Relaxed structures: LaPd4Ga

The amount of Sn in LaPd4Ga was varied, by putting it in place of one Ga atom in cells of 48 and 24 atoms. In each cell the atoms and the lattice relaxed.

LaPd4Ga (Cmmm), relaxed in r2SCAN+D3(BJ)-ATM:
{"group": "Cmmm", "cell": {"a": 5.586, "b": 8.712, "c": 4.432}, "sites": [["Ga", "2c", 0, 0.5, 0.5], ["La", "2a", 0, 0, 0], ["Pd", "4f", 0.25, 0.25, 0.5], ["Pd", "4i", 0, 0.3395, 0]]}

LaPd4Ga (Cmmm), relaxed in HSE12s:
{"group": "Cmmm", "cell": {"a": 5.633, "b": 8.697, "c": 4.461}, "sites": [["Ga", "2c", 0, 0.5, 0.5], ["La", "2a", 0, 0, 0], ["Pd", "4f", 0.25, 0.25, 0.5], ["Pd", "4i", 0, 0.3403, 0]]}

Sn substituting for Ga in LaPd4Ga (Cmmm), 12.5% Sn, relaxed in r2SCAN:
{"group": "Fmmm", "cell": {"a": 11.217, "b": 17.578, "c": 17.833}, "sites": [["Ga", "4a", 0, 0, 0], ["Ga", "8e", 0.25, 0.25, 0], ["Ga", "8f", 0.25, 0.25, 0.25], ["Ga", "8i", 0, 0, 0.2493], ["La", "16m", 0, 0.2493, 0.124], ["La", "16n", 0.2488, 0, 0.126], ["Pd", "16m", 0, 0.0799, 0.1247], ["Pd", "16m", 0, 0.0819, 0.3723], ["Pd", "16o", 0.125, 0.1304, 0.5], ["Pd", "16o", 0.125, 0.1249, 0], ["Pd", "32p", 0.125, 0.1256, 0.2493], ["Pd", "32p", 0.2499, 0.1698, 0.1255], ["Sn", "4b", 0, 0, 0.5]]}

Sn substituting for Ga in LaPd4Ga (Cmmm), 12.5% Sn, relaxed in PBEsol:
{"group": "Fmmm", "cell": {"a": 11.078, "b": 17.484, "c": 17.69}, "sites": [["Ga", "4a", 0, 0, 0], ["Ga", "8e", 0.25, 0.25, 0], ["Ga", "8f", 0.25, 0.25, 0.25], ["Ga", "8i", 0, 0, 0.2495], ["La", "16m", 0, 0.2491, 0.1243], ["La", "16n", 0.2487, 0, 0.1262], ["Pd", "16m", 0, 0.0803, 0.1248], ["Pd", "16m", 0, 0.0824, 0.3726], ["Pd", "16o", 0.125, 0.1301, 0.5], ["Pd", "16o", 0.1251, 0.1248, 0], ["Pd", "32p", 0.125, 0.1255, 0.2493], ["Pd", "32p", 0.25, 0.1695, 0.3746], ["Sn", "4b", 0, 0, 0.5]]}

Sn substituting for Ga in LaPd4Ga (Cmmm), 12.5% Sn, relaxed in r2SCAN+D3(BJ)-ATM:
{"group": "Fmmm", "cell": {"a": 11.175, "b": 17.517, "c": 17.785}, "sites": [["Ga", "4a", 0, 0, 0], ["Ga", "8e", 0.25, 0.25, 0], ["Ga", "8f", 0.25, 0.25, 0.25], ["Ga", "8i", 0, 0, 0.2493], ["La", "16m", 0, 0.2492, 0.124], ["La", "16n", 0.249, 0, 0.1259], ["Pd", "16m", 0, 0.08, 0.1247], ["Pd", "16m", 0, 0.0821, 0.3724], ["Pd", "16o", 0.1251, 0.1248, 0], ["Pd", "16o", 0.1251, 0.1303, 0.5], ["Pd", "32p", 0.125, 0.1255, 0.2493], ["Pd", "32p", 0.2498, 0.1698, 0.1255], ["Sn", "4b", 0, 0, 0.5]]}

Sn substituting for Ga in LaPd4Ga (Cmmm), 25% Sn, relaxed in r2SCAN:
{"group": "Fmmm", "cell": {"a": 8.953, "b": 11.228, "c": 17.645}, "sites": [["Ga", "4b", 0, 0, 0.5], ["Ga", "8c", 0, 0.25, 0.25], ["La", "8d", 0.25, 0, 0.25], ["La", "8e", 0.25, 0.25, 0], ["Pd", "16j", 0.25, 0.25, 0.1699], ["Pd", "16m", 0, 0.125, 0.374], ["Pd", "16m", 0, 0.1252, 0.1301], ["Pd", "16n", 0.2451, 0, 0.4183], ["Sn", "4a", 0, 0, 0]]}

Sn substituting for Ga in LaPd4Ga (Cmmm), 25% Sn, relaxed in PBEsol:
{"group": "Fmmm", "cell": {"a": 8.876, "b": 11.09, "c": 17.555}, "sites": [["Ga", "4b", 0, 0, 0.5], ["Ga", "8c", 0, 0.25, 0.25], ["La", "8d", 0.25, 0, 0.25], ["La", "8e", 0.25, 0.25, 0], ["Pd", "16j", 0.25, 0.25, 0.1696], ["Pd", "16m", 0, 0.1252, 0.3743], ["Pd", "16m", 0, 0.1252, 0.1298], ["Pd", "16n", 0.2457, 0, 0.4179], ["Sn", "4a", 0, 0, 0]]}

Sn substituting for Ga in LaPd4Ga (Cmmm), 25% Sn, relaxed in r2SCAN+D3(BJ)-ATM:
{"group": "Fmmm", "cell": {"a": 8.928, "b": 11.18, "c": 17.594}, "sites": [["Ga", "4b", 0, 0, 0.5], ["Ga", "8c", 0, 0.25, 0.25], ["La", "8d", 0.25, 0, 0.25], ["La", "8e", 0.25, 0.25, 0], ["Pd", "16j", 0.25, 0.25, 0.1698], ["Pd", "16m", 0, 0.125, 0.374], ["Pd", "16m", 0, 0.1252, 0.1302], ["Pd", "16n", 0.2452, 0, 0.4182], ["Sn", "4a", 0, 0, 0]]}

Sn substituting for Ga in LaPd4Ga (Cmmm), 25% Sn, relaxed in HSE12s:
{"group": "Fmmm", "cell": {"a": 8.986, "b": 11.286, "c": 17.538}, "sites": [["Ga", "4b", 0, 0, 0.5], ["Ga", "8c", 0, 0.25, 0.25], ["La", "8d", 0.25, 0, 0.25], ["La", "8e", 0.25, 0.25, 0], ["Pd", "16j", 0.25, 0.25, 0.1702], ["Pd", "16m", 0, 0.1246, 0.3735], ["Pd", "16m", 0, 0.1252, 0.1301], ["Pd", "16n", 0.2452, 0, 0.4191], ["Sn", "4a", 0, 0, 0]]}

Sn substituting for Ga in LaPd4Ga (Cmmm), 25% Sn, relaxed in HSE06:
{"group": "Fmmm", "cell": {"a": 8.986, "b": 11.268, "c": 17.575}, "sites": [["Ga", "4b", 0, 0, 0.5], ["Ga", "8c", 0, 0.25, 0.25], ["La", "8d", 0.25, 0, 0.25], ["La", "8e", 0.25, 0.25, 0], ["Pd", "16j", 0.25, 0.25, 0.1701], ["Pd", "16m", 0, 0.1245, 0.3735], ["Pd", "16m", 0, 0.1252, 0.1301], ["Pd", "16n", 0.2452, 0, 0.4189], ["Sn", "4a", 0, 0, 0]]}
